Relaxed structures: RbCuScN2

A uniaxial stress strained RbCuScN2 along [100]. Positive strain is tensile. Indices refer to the conventional cell of the ordered crystal (P-4m2). The atoms and the rest of the lattice relaxed, so that the only stress is the imposed one.

RbCuScN2 (P-4m2), +1% uniaxial strain along [100], spin-polarized, relaxed in PBE (VASP):
{"group": "Pmm2", "cell": {"a": 3.837, "b": 3.906, "c": 6.412}, "sites": [["Cu", "1a", 0, 0, 0.9968], ["N", "1b", 0, 0.5, 0.1325], ["N", "1c", 0.5, 0, 0.8738], ["Rb", "1a", 0, 0, 0.4963], ["Sc", "1d", 0.5, 0.5, 0.0005]]}

RbCuScN2 (P-4m2), +2% uniaxial strain along [100], spin-polarized, relaxed in PBE (VASP):
{"group": "Pmm2", "cell": {"a": 3.812, "b": 3.945, "c": 6.409}, "sites": [["Cu", "1a", 0, 0, 0.9944], ["N", "1b", 0, 0.5, 0.1347], ["N", "1c", 0.5, 0, 0.8768], ["Rb", "1a", 0, 0, 0.4934], ["Sc", "1d", 0.5, 0.5, 0.0006]]}

RbCuScN2 (P-4m2), +3% uniaxial strain along [100], spin-polarized, relaxed in PBE (VASP):
{"group": "Pmm2", "cell": {"a": 3.791, "b": 3.983, "c": 6.405}, "sites": [["Cu", "1a", 0, 0, 0.9928], ["N", "1b", 0, 0.5, 0.1363], ["N", "1c", 0.5, 0, 0.8794], ["Rb", "1a", 0, 0, 0.4911], ["Sc", "1d", 0.5, 0.5, 0.0005]]}

RbCuScN2 (P-4m2), +3% uniaxial strain along [100], other dimensions held, spin-polarized, relaxed in PBE (VASP):
{"group": "Pmm2", "cell": {"a": 3.867, "b": 3.983, "c": 6.414}, "sites": [["Cu", "1a", 0, 0, 0.9951], ["N", "1b", 0, 0.5, 0.1299], ["N", "1c", 0.5, 0, 0.8803], ["Rb", "1a", 0, 0, 0.494], ["Sc", "1d", 0.5, 0.5, 0.0007]]}
